Relaxed structures: As8Se3

In As8Se3, one Se atom in 12 (6-fold site) was replaced by Cl, Br or Te. All runs used one cell of 44 atoms, in which the atoms and the lattice relaxed.

As8Se3 (R-3m), relaxed in rVV10 (our DFT code):
{"group": "R-3m", "cell": {"a": 3.855, "c": 61.311}, "sites": [["As", "6c", 0, 0, 0.0953], ["As", "6c", 0, 0, 0.1773], ["As", "6c", 0, 0, 0.3626], ["As", "6c", 0, 0, 0.45], ["Se", "3a", 0, 0, 0], ["Se", "6c", 0, 0, 0.28]]}

As8Se3 (R-3m), relaxed in rev-vdW-DF2 (CP2K):
{"group": "R-3m", "cell": {"a": 3.833, "c": 59.967}, "sites": [["As", "6c", 0, 0, 0.0956], ["As", "6c", 0, 0, 0.1776], ["As", "6c", 0, 0, 0.3627], ["As", "6c", 0, 0, 0.4509], ["Se", "3a", 0, 0, 0], ["Se", "6c", 0, 0, 0.2793]]}

Cl substituting for Se (6-fold site) in As8Se3 (R-3m), 1 in 12, relaxed in rVV10 (our DFT code):
{"group": "R-3m", "cell": {"a": 7.722, "c": 61.421}, "sites": [["As", "6c", 0, 0, 0.0955], ["As", "6c", 0, 0, 0.1772], ["As", "6c", 0, 0, 0.362], ["As", "6c", 0, 0, 0.4502], ["As", "18h", 0, 0.5, 0.0957], ["As", "18h", 0.0002, 0.5001, 0.8228], ["As", "18h", 0.0006, 0.5003, 0.5498], ["As", "18h", 0.0049, 0.5025, 0.3636], ["Cl", "3a", 0, 0, 0], ["Se", "6c", 0, 0, 0.28], ["Se", "9e", 0, 0.5, 0], ["Se", "18h", 0.0012, 0.5006, 0.2798]]}

Cl substituting for Se (6-fold site) in As8Se3 (R-3m), 1 in 12, relaxed in r2SCAN+D3(BJ) (our DFT code):
{"group": "R-3m", "cell": {"a": 7.504, "c": 61.113}, "sites": [["As", "6c", 0, 0, 0.0976], ["As", "6c", 0, 0, 0.1771], ["As", "6c", 0, 0, 0.3612], ["As", "6c", 0, 0, 0.4519], ["As", "18h", 0.0001, 0.5001, 0.8229], ["As", "18h", 0.0006, 0.5003, 0.5479], ["As", "18h", 0.0007, 0.5003, 0.9023], ["As", "18h", 0.0046, 0.5023, 0.3632], ["Cl", "3a", 0, 0, 0], ["Se", "6c", 0, 0, 0.2808], ["Se", "9e", 0, 0.5, 0], ["Se", "18h", 0.0017, 0.5008, 0.2805]]}

Cl substituting for Se (6-fold site) in As8Se3 (R-3m), 1 in 12, relaxed in rev-vdW-DF2 (CP2K):
{"group": "R-3m", "cell": {"a": 7.679, "c": 60.043}, "sites": [["As", "6c", 0, 0, 0.0958], ["As", "6c", 0, 0, 0.1775], ["As", "6c", 0, 0, 0.3623], ["As", "6c", 0, 0, 0.4511], ["As", "18h", 0.0001, 0.5001, 0.096], ["As", "18h", 0.0003, 0.5002, 0.8225], ["As", "18h", 0.0007, 0.5003, 0.5489], ["As", "18h", 0.0048, 0.5024, 0.3636], ["Cl", "3a", 0, 0, 0], ["Se", "6c", 0, 0, 0.2794], ["Se", "9e", 0, 0.5, 0], ["Se", "18h", 0.0012, 0.5006, 0.2792]]}

Br substituting for Se (6-fold site) in As8Se3 (R-3m), 1 in 12, relaxed in rVV10 (our DFT code):
{"group": "R3m", "cell": {"a": 7.72, "c": 62.221}, "sites": [["As", "3a", 0, 0, 0.096], ["As", "3a", 0, 0, 0.1766], ["As", "3a", 0, 0, 0.3682], ["As", "3a", 0, 0, 0.4502], ["As", "3a", 0, 0, 0.5486], ["As", "3a", 0, 0, 0.6454], ["As", "3a", 0, 0, 0.8224], ["As", "3a", 0, 0, 0.9034], ["As", "9b", 0.0003, 0.5001, 0.1765], ["As", "9b", 0.0004, 0.5002, 0.4503], ["As", "9b", 0.0007, 0.5004, 0.8224], ["As", "9b", 0.002, 0.501, 0.5487], ["As", "9b", 0.0023, 0.5011, 0.6316], ["As", "9b", 0.0112, 0.5056, 0.3626], ["As", "9b", 0.1667, 0.3334, 0.4292], ["As", "9b", 0.1668, 0.3335, 0.2362], ["Br", "3a", 0, 0, 0.9988], ["Se", "3a", 0, 0, 0.2761], ["Se", "3a", 0, 0, 0.7195], ["Se", "9b", 0.0027, 0.5013, 0.7211], ["Se", "9b", 0.0056, 0.5028, 0.2785], ["Se", "9b", 0.1681, 0.3362, 0.3342]]}

Br substituting for Se (6-fold site) in As8Se3 (R-3m), 1 in 12, relaxed in r2SCAN+D3(BJ) (our DFT code) (doubtful: this method may have relaxed the cell to another structure than the given one):
{"group": "R3m", "cell": {"a": 7.46, "c": 64.548}, "sites": [["As", "3a", 0, 0, 0.0997], ["As", "3a", 0, 0, 0.1758], ["As", "3a", 0, 0, 0.3457], ["As", "3a", 0, 0, 0.4528], ["As", "3a", 0, 0, 0.5454], ["As", "3a", 0, 0, 0.6276], ["As", "3a", 0, 0, 0.8226], ["As", "3a", 0, 0, 0.8987], ["As", "9b", 0.0001, 0.5001, 0.8988], ["As", "9b", 0.1668, 0.3335, 0.5091], ["As", "9b", 0.1668, 0.3336, 0.1559], ["As", "9b", 0.1668, 0.3336, 0.8787], ["As", "9b", 0.1671, 0.3343, 0.7865], ["As", "9b", 0.1677, 0.3355, 0.433], ["As", "9b", 0.1715, 0.3431, 0.9675], ["As", "9b", 0.1896, 0.3793, 0.7061], ["Br", "3a", 0, 0, 0.9935], ["Se", "3a", 0, 0, 0.2779], ["Se", "3a", 0, 0, 0.7223], ["Se", "9b", 0.0025, 0.5012, 0.9942], ["Se", "9b", 0.168, 0.336, 0.6098], ["Se", "9b", 0.1707, 0.3413, 0.0588]]}

Br substituting for Se (6-fold site) in As8Se3 (R-3m), 1 in 12, relaxed in rev-vdW-DF2 (CP2K):
{"group": "R3m", "cell": {"a": 7.689, "c": 60.266}, "sites": [["As", "3a", 0, 0, 0.0973], ["As", "3a", 0, 0, 0.1785], ["As", "3a", 0, 0, 0.3668], ["As", "3a", 0, 0, 0.4524], ["As", "3a", 0, 0, 0.5495], ["As", "3a", 0, 0, 0.6425], ["As", "3a", 0, 0, 0.8235], ["As", "3a", 0, 0, 0.905], ["As", "9b", 0, 0.5, 0.4524], ["As", "9b", 0.0005, 0.5002, 0.0973], ["As", "9b", 0.0007, 0.5004, 0.8235], ["As", "9b", 0.0018, 0.5009, 0.5496], ["As", "9b", 0.0112, 0.5056, 0.3643], ["As", "9b", 0.1667, 0.3334, 0.5117], ["As", "9b", 0.1669, 0.3338, 0.2378], ["As", "9b", 0.1685, 0.3371, 0.9683], ["Br", "3a", 0, 0, 0.0005], ["Se", "3a", 0, 0, 0.2782], ["Se", "3a", 0, 0, 0.722], ["Se", "9b", 0.0009, 0.5004, 0.7224], ["Se", "9b", 0.0048, 0.5024, 0.2799], ["Se", "9b", 0.1672, 0.3345, 0.3348]]}
